Relaxed surfaces of AuGaSe2 (I-42d)

Miller indices refer to the conventional cell with roughly a = 5.9 Å, c = 11.2 Å. A slab's termination, or an adsorbate's site, needn't be the most stable one. Unless it was free, the lattice is the bulk crystal's, which may come from another functional.

A (101) slab (6 Au, 6 Ga and 12 Se atoms), relaxed in r2SCAN+rVV10 with the first 10 atoms held:
24
Lattice="5.8869 0 0 -2.9435 6.3067 0 0 0 29.064" pbc="T T F"
Au 2.943 2.466 11.541
Se 1.472 0.481 12.316
Ga 0 4.933 12.843
Se -1.331 3.013 13.494
Ga 0 1.093 14.144
Se 1.472 5.545 14.671
Au 2.943 3.559 15.446
Se 1.331 1.639 16.097
Au 0 6.026 16.748
Se -1.472 4.04 17.523
Se 1.589 2.956 7.322
Se -1.266 5.385 7.898
Ga 2.521 1.242 8.576
Ga 0.055 3.673 8.968
Se 4.582 1.718 9.685
Au -2.295 6.194 10.002
Se 1.362 4.432 10.895
Ga 0.037 2.241 18.069
Se 4.649 0.24 18.659
Ga 3.061 4.661 19.464
Se 1.669 2.653 19.834
Au 2.762 0.194 20.268
Au -0.136 3.759 20.993
Se -1.931 5.275 21.601

A (102) slab (12 Au, 12 Ga and 24 Se atoms), relaxed in r2SCAN+rVV10 with the first 16 atoms held:
48
Lattice="5.8869 0 0 0 16.2193 0 0 0 24.5358" pbc="T T F"
Se 4.415 14.075 11.159
Se 4.556 1.809 11.256
Ga 0 3.836 11.256
Au 0 7.891 11.256
Se 4.274 9.918 11.256
Au 0 11.946 11.256
Ga 0 16.001 11.256
Se 4.415 5.762 11.352
Se 1.472 3.829 13.183
Au 2.943 1.7 13.28
Ga 2.943 5.754 13.28
Se 1.612 7.782 13.28
Ga 2.943 9.809 13.28
Au 2.943 13.864 13.28
Se 1.331 15.891 13.28
Se 1.472 11.734 13.377
Se 4.348 2.318 6.413
Se 3.895 14.399 7.007
Se 4.703 6.273 7.188
Se 4.402 9.785 7.45
Au 4.804 12.198 7.476
Ga 5.239 3.975 7.721
Au 5.723 15.562 8.072
Ga 5.554 8.023 8.603
Au 2.982 5.297 8.676
Au 4.118 1.794 8.795
Se 1.486 12.113 9.134
Se 1.242 3.648 9.198
Ga 2.928 14.099 9.204
Ga 2.872 10.188 9.292
Se 1.857 7.948 9.404
Se 1.686 16.203 9.507
Se 4.629 9.607 15.029
Se 4.801 1.643 15.132
Ga 5.816 15.622 15.243
Se 4.186 5.942 15.337
Ga 5.871 11.711 15.332
Se 4.43 13.697 15.402
Au 1.174 7.797 15.741
Ga 2.61 1.567 15.933
Au 0.038 4.294 15.86
Au 2.779 10.248 16.463
Ga 2.296 5.615 16.815
Au 1.86 13.612 17.06
Se 1.459 16.025 17.086
Se 1.759 3.318 17.348
Se 0.951 11.411 17.529
Se 1.404 7.273 18.123

A (110) slab (6 Au, 6 Ga and 12 Se atoms), relaxed in r2SCAN+rVV10 with the first 8 atoms held:
24
Lattice="6.9598 0 0 -1.9803 6.6721 0 0 0 24.8256" pbc="T T F"
Se 3.548 2.422 11.273
Ga 3.48 0 11.372
Au -0.99 3.336 11.372
Se -0.803 5.918 11.472
Se 2.677 5.918 13.354
Ga 0 0 13.453
Au 2.49 3.336 13.453
Se 0.068 2.422 13.553
Se -0.815 5.736 6.652
Se 3.654 2.74 7.321
Au 3.101 0.269 7.745
Ga 5.742 3.795 7.943
Au -1.488 6.192 9.023
Se 0.216 2.394 9.224
Ga 2.435 3.352 9.305
Se 2.675 5.764 9.484
Se -0.804 5.764 15.341
Ga 5.915 3.352 15.521
Se 3.696 2.394 15.601
Au 1.992 6.192 15.803
Ga 2.262 3.795 16.883
Au 6.581 0.269 17.081
Se 0.174 2.74 17.505
Se 2.665 5.736 18.174

A (211) slab (20 Au, 20 Ga and 40 Se atoms), relaxed in r2SCAN+rVV10 with the first 28 atoms held:
80
Lattice="10.8513 0 0 0.6534 13.9042 0 0 0 27.0316" pbc="T T F"
Ga 9.254 0.075 11.594
Ga 9.581 7.027 11.594
Se 10.02 2.344 11.976
Se 10.347 9.297 11.976
Au 5.426 1.246 12.235
Au 5.752 8.198 12.235
Se 6.344 3.628 12.677
Se 6.671 10.58 12.677
Au 1.597 2.417 12.875
Au 1.924 9.37 12.875
Se 2.591 4.795 13.134
Se 2.918 11.747 13.134
Ga 8.619 3.589 13.516
Ga 8.946 10.541 13.516
Se 9.461 5.854 13.714
Se 9.788 12.807 13.714
Ga 4.791 4.76 14.156
Ga 5.117 11.712 14.156
Se 5.229 0.077 14.538
Se 5.556 7.029 14.538
Au 0.962 5.931 14.797
Au 1.288 12.883 14.797
Se 1.553 1.36 15.24
Se 1.88 8.312 15.24
Au 7.658 0.15 15.438
Au 7.984 7.102 15.438
Se 8.652 2.528 15.697
Se 8.979 9.48 15.697
Se 1.713 9.084 7.321
Se 1.417 2.211 7.427
Se 4.953 1.489 7.621
Se 5.237 8.085 7.738
Se 7.882 3.813 8.091
Se 8.185 10.67 8.082
Au 10.474 9.956 8.19
Au 10.169 3.092 8.256
Au 4.962 13.206 8.388
Au 0.526 0.369 8.724
Au 0.813 7.293 8.697
Ga 3.49 9.147 8.909
Ga 3.169 2.482 9.039
Ga 7.02 8.813 9.027
Ga 6.785 1.96 9.09
Se 3.994 4.692 9.417
Se 4.278 11.343 9.738
Au 6.805 4.264 10.28
Se 11.035 5.578 10.284
Au 7.283 11.11 10.316
Se 11.339 12.531 10.255
Se 7.087 0.068 10.549
Se 7.411 6.99 10.6
Ga 2.551 5.852 10.888
Ga 2.808 12.843 10.934
Se 3.069 1.197 11.17
Se 3.378 8.119 11.169
Ga 3.814 1.331 16.077
Ga 4.119 8.157 16.135
Se 4.827 3.571 16.233
Se 5.236 10.324 16.155
Ga 11.22 9.563 16.698
Ga 10.854 2.386 16.798
Au 2.635 4.528 16.755
Ga 10.045 6.445 17.06
Se 1.258 11.696 17.187
Au 4.522 12.222 17.462
Ga 10.368 13.217 17.693
Se 0.488 4.55 17.829
Se 7.788 5.825 17.785
Se 8.057 12.746 17.772
Au 7.505 2.969 17.88
Au 7.77 9.943 17.868
Se 4.455 6.883 18.161
Se 3.898 0.548 18.389
Se 10.742 8.202 18.635
Ga 6.307 0.807 18.729
Au 2.253 7.692 18.71
Se 10.619 1.133 18.781
Ga 6.682 7.745 18.752
Se 6.81 2.504 20.175
Se 7.036 9.49 20.167
